Relaxed structures: Fm-3m ZrO2(110) on P63/mmc Mg3BN3(10-10)

3 cells of ZrO2(110) on 1 of Mg3BN3(10-10), with [1-10] along [1-210]; the film is strained by +4.9% and −2.0% in the plane and +0.4% along its normal. The learned potential PET-MAD placed the film on the substrate, for up to three pairs of terminations. DFT then relaxed up to 6 Å on each side of the interface, with the rest of the substrate held and the rest of the film rigid, and the same atoms of each slab alone.

The strained slab of Fm-3m ZrO2(110) alone (66 O and 33 Zr atoms), relaxed in r2SCAN+rVV10:
99
Lattice="3.5211 0 0 0 15.99 0 0 0 32" pbc="T T F"
O 2.395 3.49 6.873
O 2.395 8.82 6.872
O 2.395 14.15 6.873
O 2.395 0.994 6.953
O 2.395 6.324 6.953
O 2.395 11.654 6.953
Zr 0.634 2.326 7.261
Zr 0.634 7.657 7.26
Zr 0.634 12.986 7.261
Zr 2.395 4.923 8.455
Zr 2.395 10.253 8.455
Zr 2.395 15.583 8.455
O 0.634 3.749 8.718
O 0.634 9.079 8.718
O 0.634 14.409 8.719
O 0.634 1.008 8.816
O 0.634 6.339 8.816
O 0.634 11.669 8.816
O 2.394 0 10.608
O 2.394 5.33 10.608
O 2.394 10.66 10.608
O 2.394 2.631 10.741
O 2.394 7.961 10.741
O 2.394 13.291 10.741
Zr 0.633 1.597 10.827
Zr 0.633 6.927 10.827
Zr 0.633 12.257 10.827
O 0.633 0.327 12.491
O 0.633 2.981 12.491
Zr 2.394 4.32 12.491
O 0.633 5.657 12.491
O 0.633 8.311 12.491
Zr 2.394 9.65 12.491
O 0.633 10.987 12.491
O 0.633 13.641 12.491
Zr 2.394 14.98 12.491
O 2.394 0.316 14.293
Zr 0.633 1.655 14.293
O 2.394 2.992 14.293
O 2.394 5.646 14.293
Zr 0.633 6.985 14.293
O 2.394 8.322 14.293
O 2.394 10.976 14.293
Zr 0.633 12.315 14.293
O 2.394 13.652 14.293
O 0.633 0.327 16.096
O 0.633 2.981 16.096
Zr 2.394 4.32 16.096
O 0.633 5.657 16.096
O 0.633 8.311 16.096
Zr 2.394 9.65 16.096
O 0.633 10.987 16.096
O 0.633 13.641 16.096
Zr 2.394 14.98 16.096
O 2.394 0.316 17.899
Zr 0.633 1.655 17.899
O 2.394 2.992 17.898
O 2.394 5.646 17.899
Zr 0.633 6.985 17.899
O 2.394 8.322 17.898
O 2.394 10.976 17.899
Zr 0.633 12.315 17.899
O 2.394 13.652 17.898
O 0.633 0.327 19.701
O 0.633 2.981 19.701
Zr 2.394 4.32 19.701
O 0.633 5.657 19.701
O 0.633 8.311 19.701
Zr 2.394 9.65 19.701
O 0.633 10.987 19.701
O 0.633 13.641 19.701
Zr 2.394 14.98 19.701
Zr 0.634 1.654 21.405
Zr 0.634 6.984 21.405
Zr 0.634 12.314 21.405
O 2.396 0.322 21.489
O 2.396 2.97 21.486
O 2.396 5.652 21.489
O 2.396 8.3 21.486
O 2.396 10.982 21.489
O 2.396 13.63 21.486
O 0.636 0.306 23.3
O 0.635 2.995 23.297
O 0.636 5.636 23.3
O 0.635 8.325 23.297
O 0.636 10.966 23.3
O 0.635 13.655 23.297
Zr 2.397 4.321 23.521
Zr 2.397 9.651 23.521
Zr 2.397 14.981 23.521
Zr 0.636 1.656 24.842
Zr 0.636 6.986 24.842
Zr 0.636 12.316 24.842
O 2.396 0.398 25.14
O 2.396 2.924 25.139
O 2.396 5.728 25.14
O 2.396 8.254 25.139
O 2.396 11.058 25.14
O 2.396 13.584 25.139
